Relaxed structures: Fm-3m PbS(111) on P-421m BaSe3(100)

2 cells of PbS(111) on 1 of BaSe3(100), with [10-1] along [001]; the film is strained by +0.6% and +0.4% in the plane and −0.6% along its normal. The learned potential PET-MAD placed the film on the substrate, for up to three pairs of terminations. DFT then relaxed up to 6 Å on each side of the interface, with the rest of the substrate held and the rest of the film rigid, and the same atoms of each slab alone.

The interface (7 Ba, 14 Pb, 14 S and 21 Se atoms), relaxed in r2SCAN+rVV10:
56
Lattice="4.2286 0 0 0 7.3075 0 0 0 64" pbc="T T F"
Se 2.107 2.006 7.435
Se 0.778 3.45 8.734
Ba 0.023 0.088 9.137
Se 2.08 4.957 10.13
Se 2.173 1.46 11.216
Ba 0.017 3.712 12.531
Se 3.495 0.042 12.613
Se 2.172 5.91 13.957
Se 2.056 2.256 14.816
Ba 0 0 16.213
Se 0.724 3.654 16.213
Se 2.056 5.051 17.61
Se 2.172 1.397 18.469
Se 3.504 0 19.867
Ba 0 3.654 19.867
Se 2.172 5.91 21.264
Se 2.056 2.256 22.123
Ba 0 0 23.521
Se 0.724 3.654 23.521
Se 2.056 5.051 24.918
Se 2.172 1.397 25.777
Se 3.493 7.275 27.134
Ba 4.22 3.608 27.212
Se 2.174 5.873 28.587
Se 1.997 2.227 29.417
Ba 0.055 7.283 30.631
Se 0.84 3.822 30.768
Se 2.255 5.767 32.667
Pb 2.778 2.912 32.952
S 2.949 7.152 34.378
S 0.683 3.297 34.769
Pb 0.846 0.878 36.15
Pb 2.845 4.625 36.369
S 2.822 2.125 37.913
S 0.708 5.721 38.057
Pb 0.715 3.308 39.697
Pb 2.83 6.961 39.697
S 0.715 0.872 41.403
S 2.83 4.526 41.403
Pb 2.83 2.09 43.109
Pb 0.715 5.743 43.109
S 0.715 3.308 44.815
S 2.83 6.961 44.815
Pb 0.715 0.872 46.521
Pb 2.83 4.526 46.521
S 2.83 2.09 48.227
S 0.715 5.743 48.227
Pb 0.715 3.308 49.933
Pb 2.83 6.961 49.933
S 2.832 4.432 51.608
S 0.718 0.954 51.696
Pb 2.832 2.089 53.358
Pb 0.718 5.785 53.369
S 2.835 6.827 54.987
S 0.717 3.489 55.197
Pb 2.832 4.698 56.501

The strained slab of Fm-3m PbS(111) alone (14 Pb and 14 S atoms), relaxed in r2SCAN+rVV10:
28
Lattice="4.2286 0 0 0 7.3075 0 0 0 38.4" pbc="T T F"
Pb 2.839 1.972 7.568
S 0.725 3.198 8.853
S 2.84 7.112 9.037
Pb 0.725 0.851 10.65
Pb 2.84 4.558 10.691
S 0.725 5.71 12.328
S 2.839 2.214 12.41
Pb 0.724 3.346 14.083
Pb 2.839 7 14.083
S 0.724 0.91 15.789
S 2.839 4.564 15.789
Pb 2.839 2.128 17.495
Pb 0.724 5.782 17.495
S 0.724 3.346 19.201
S 2.839 7 19.201
Pb 0.724 0.91 20.907
Pb 2.839 4.564 20.907
S 2.839 2.128 22.612
S 0.724 5.782 22.612
Pb 0.724 3.346 24.318
Pb 2.839 7 24.318
S 2.841 4.471 25.994
S 0.727 0.993 26.081
Pb 2.841 2.127 27.744
Pb 0.727 5.824 27.755
S 2.844 6.865 29.373
S 0.726 3.528 29.582
Pb 2.841 4.737 30.887
